Relaxed surfaces of NiRuTaO6 (Cmmm)

Miller indices refer to the conventional cell with roughly a = 6.6 Å, b = 6.6 Å, c = 9.1 Å. A slab's termination, or an adsorbate's site, needn't be the most stable one. Unless it was free, the lattice is the bulk crystal's, which may come from another functional.

A (010) slab (16 Ni, 96 O, 16 Ru and 16 Ta atoms), relaxed in r2SCAN+U:
144
Lattice="11.2063 0 0 -3.4701 10.6635 0 0 0 27.4105" pbc="T T F"
O 9.877 0.961 7.404
O 7.541 2.663 7.42
O 5.191 4.375 7.398
O 2.539 6.292 7.404
O 0.203 7.995 7.42
O -2.148 9.706 7.398
Ru 6.316 3.551 8.537
Ru -1.022 8.883 8.537
Ni 0 0.004 8.572
O 7.637 0.103 8.603
O 1.214 1.681 8.592
Ru 8.761 1.779 8.556
O 5.067 1.974 8.596
O 10.007 3.36 8.604
O 2.652 3.657 8.602
O 7.436 5.232 8.584
Ni 3.868 5.336 8.572
O 0.299 5.435 8.603
O 5.083 7.013 8.592
Ru 1.423 7.111 8.556
O -2.271 7.306 8.596
O 2.668 8.692 8.604
O 6.521 8.989 8.602
O 0.098 10.564 8.583
Ni 5.6 0.001 8.904
Ta 3.19 1.75 8.947
Ni 9.468 5.332 8.904
Ta 7.058 7.081 8.947
Ta 0.676 3.585 8.961
Ta 4.544 8.917 8.961
O 7.536 2.672 9.899
O 0.197 8.004 9.899
O 9.942 0.928 10.005
O 5.139 4.414 9.994
O 2.603 6.259 10.005
O -2.199 9.746 9.994
O 3.19 1.741 10.789
O 0.677 3.572 10.801
O 7.058 7.073 10.789
O 4.545 8.904 10.801
O 9.473 5.322 10.892
O 2.135 10.653 10.892
Ta 9.968 0.919 11.904
Ni 7.546 2.658 11.881
Ta 5.12 4.402 11.886
Ta 2.629 6.251 11.904
Ni 0.207 7.99 11.881
Ta -2.218 9.734 11.886
O 8.021 0.645 12.042
O 5.478 2.488 12.032
O 3.132 4.306 12.049
O 7.063 4.676 12.039
O 0.682 5.976 12.042
O -1.861 7.82 12.032
O 7 9.638 12.049
O -0.275 10.007 12.039
Ru 4.391 0.863 12.15
O 0.749 1.014 12.063
O 9.606 2.832 12.065
Ru 8.259 6.195 12.15
O 4.617 6.346 12.063
O 2.268 8.164 12.065
Ni 1.943 2.661 12.195
Ru -0.512 4.459 12.181
Ni 5.811 7.993 12.195
Ru 3.356 9.791 12.181
O 5.612 0 13.362
O 3.265 1.708 13.402
O 0.633 3.619 13.407
O -1.726 5.331 13.362
O 7.133 7.04 13.402
O 4.501 8.95 13.407
O 9.886 0.936 14.008
O 7.539 2.644 14.049
O 5.18 4.357 14.003
O 2.548 6.267 14.008
O 0.201 7.976 14.049
O -2.158 9.689 14.003
Ru 6.325 3.517 15.23
Ni 3.87 5.314 15.216
Ru -1.013 8.849 15.229
Ni 7.738 10.646 15.216
O 1.196 1.63 15.347
Ru 8.76 1.781 15.261
O 7.414 5.144 15.345
O 5.064 6.962 15.347
Ru 1.422 7.113 15.261
O 0.076 10.476 15.345
O 7.674 0.156 15.378
O 5.131 1.999 15.368
O 9.956 3.3 15.371
O 2.681 3.67 15.361
O 0.336 5.487 15.378
O -2.207 7.331 15.368
O 2.618 8.632 15.371
O 6.549 9.002 15.361
Ta 3.184 1.725 15.506
Ta 0.693 3.574 15.524
Ni 9.474 5.318 15.53
Ta 7.052 7.056 15.506
Ta 4.561 8.906 15.524
Ni 2.136 10.65 15.53
O 7.547 2.654 16.518
O 0.208 7.986 16.518
O 9.961 0.903 16.622
O 5.136 4.403 16.61
O 2.623 6.234 16.622
O -2.202 9.735 16.61
O 3.21 1.716 17.405
O 0.674 3.562 17.417
O 7.078 7.048 17.405
O 4.542 8.893 17.417
O -1.722 5.304 17.511
O 2.146 10.636 17.511
Ta 5.137 4.391 18.45
Ta -2.201 9.723 18.45
Ta 9.961 0.894 18.464
Ni 7.551 2.643 18.507
Ta 2.623 6.226 18.464
Ni 0.213 7.975 18.507
O 8.084 0.67 18.815
O 0.731 0.963 18.819
O 5.514 2.541 18.807
Ni 1.945 2.64 18.839
O 9.584 2.744 18.827
O 3.161 4.318 18.809
O 7.013 4.616 18.806
O 0.746 6.002 18.815
O 4.599 6.295 18.819
O -1.824 7.873 18.807
Ni 5.813 7.972 18.839
O 2.246 8.075 18.827
O 7.029 9.65 18.809
O -0.325 9.947 18.806
Ru 4.39 0.865 18.854
Ru -0.503 4.425 18.874
Ru 8.258 6.196 18.854
Ru 3.365 9.757 18.873
O 3.275 1.683 20.006
O 0.623 3.601 20.012
O -1.727 5.312 19.99
O 7.143 7.015 20.006
O 4.491 8.933 20.012
O 2.141 10.644 19.99

A (201) slab (16 Ni, 96 O, 16 Ru and 16 Ta atoms), relaxed in r2SCAN+U:
144
Lattice="10.2005 0 0 4.2806 12.4689 0 0 0 27.286" pbc="T T F"
O 8.869 3.823 6.699
O 11.02 10.208 6.678
O 3.655 5.751 7.837
O 5.702 12.05 7.876
O 7.702 7.897 8.032
Ru 9.781 3.71 8.089
Ru 11.807 9.93 8.093
O 5.591 1.785 8.249
O 10.687 2.029 8.291
O 11.529 4.483 8.257
O 12.78 8.251 8.259
O 13.55 10.754 8.36
Ni 7.243 2.696 8.682
O 6.438 4.578 8.74
Ta 12.201 6.367 8.699
O 8.55 11.027 8.729
Ta 10.002 0.108 8.756
O 8.278 0.974 9.11
Ni 2.201 2.776 9.085
Ni 4.334 8.987 9.05
O 10.456 6.919 9.21
Ta 4.83 5.314 9.31
O 5.367 7.267 9.342
Ta 6.948 11.538 9.326
O 3.177 1.051 9.413
O 6.143 9.713 9.38
O 3.982 3.54 9.505
Ru 7.171 8.026 9.593
O 9.025 3.845 9.769
O 11.195 10.107 9.814
Ru 4.853 1.791 9.907
O 2.886 6.059 10.246
O 4.938 12.274 10.31
O 5.829 0.225 10.535
O 7.933 6.476 10.462
O 8.724 8.79 10.499
O 6.629 2.584 10.562
Ni 9.386 10.739 10.56
Ni 7.244 4.61 10.668
O 1.484 2.953 10.935
O 3.631 9.225 10.894
Ru 9.661 7.177 10.994
Ru 7.54 0.925 11.12
O 5.423 5.182 11.221
O 7.553 11.374 11.214
O 10.552 5.444 11.486
O 12.651 11.725 11.46
O 9.215 1.756 11.582
O 11.41 7.964 11.555
Ta 9.96 3.623 11.727
O 6.338 8.286 11.745
Ta 12.039 9.771 11.716
O 4.176 2.03 11.844
Ni 10.195 0.01 12.15
Ni 2.156 6.233 12.092
O 10.346 10.438 12.339
O 8.226 4.231 12.355
Ta 4.739 8.824 12.477
Ta 2.562 2.597 12.602
O 3.161 4.508 12.608
O 3.998 6.995 12.649
O 5.301 10.749 12.621
O 1.849 0.754 12.668
O 6.925 1.101 12.931
O 9.085 7.34 12.86
Ru 4.843 5.305 13.065
Ru 6.984 11.529 13.066
O 10.903 3.281 13.317
O 13.052 9.53 13.281
O 5.794 3.713 13.614
Ni 7.259 7.987 13.586
O 7.933 9.948 13.611
Ni 5.11 1.737 13.681
O 6.574 6.011 13.652
O 8.716 12.246 13.656
O 11.666 6.444 13.949
O 9.517 0.195 13.986
Ru 7.525 4.419 14.201
Ru 9.665 10.664 14.201
O 5.443 8.623 14.336
O 3.283 2.385 14.407
O 8.37 2.73 14.618
O 10.519 8.971 14.599
O 11.348 11.445 14.646
O 9.207 5.217 14.659
Ta 9.807 7.128 14.665
Ta 7.629 0.9 14.79
O 4.142 5.494 14.912
O 6.303 11.755 14.928
Ni 12.374 9.715 15.117
Ni 10.212 3.492 15.174
O 8.192 7.695 15.423
O 6.031 1.438 15.521
Ta 2.409 6.102 15.54
Ta 4.611 12.422 15.55
O 0.958 1.761 15.712
O 3.153 7.969 15.685
O 1.817 4.281 15.78
O 3.998 10.469 15.807
O 6.946 4.542 16.046
Ru 4.828 8.8 16.147
O 9.096 10.819 16.052
Ru 2.708 2.547 16.273
O 10.884 6.772 16.331
O 8.737 0.499 16.372
Ni 5.124 5.114 16.599
O 5.739 7.141 16.705
O 6.539 9.5 16.732
Ni 7.263 11.454 16.707
O 3.645 0.935 16.768
O 4.436 3.248 16.806
O 9.483 3.665 17.021
O 11.711 9.92 16.956
Ru 7.515 7.934 17.359
O 3.343 5.879 17.497
O 5.454 12.086 17.453
Ru 5.198 1.698 17.674
O 8.386 6.185 17.762
O 6.225 0.011 17.887
O 7.001 2.457 17.924
O 9.191 8.673 17.853
Ta 9.701 10.654 17.941
Ta 7.539 4.41 17.957
O 1.913 2.806 18.057
Ni 8.035 0.737 18.216
Ni 10.167 6.948 18.181
O 4.09 8.75 18.157
O 5.93 5.147 18.527
Ta 12.566 9.615 18.511
O 8.098 11.166 18.538
Ta 10.367 3.357 18.567
Ni 5.126 7.028 18.585
O 13.299 11.437 18.907
O 9.789 1.472 19.007
O 11.04 5.241 19.009
O 11.881 7.694 18.976
O 6.778 7.94 19.018
O 4.667 1.826 19.235
Ru 2.587 6.012 19.178
Ru 4.841 12.262 19.174
O 8.713 3.973 19.429
O 10.946 10.142 19.391
O 3.499 5.899 20.568
O 5.629 11.987 20.589
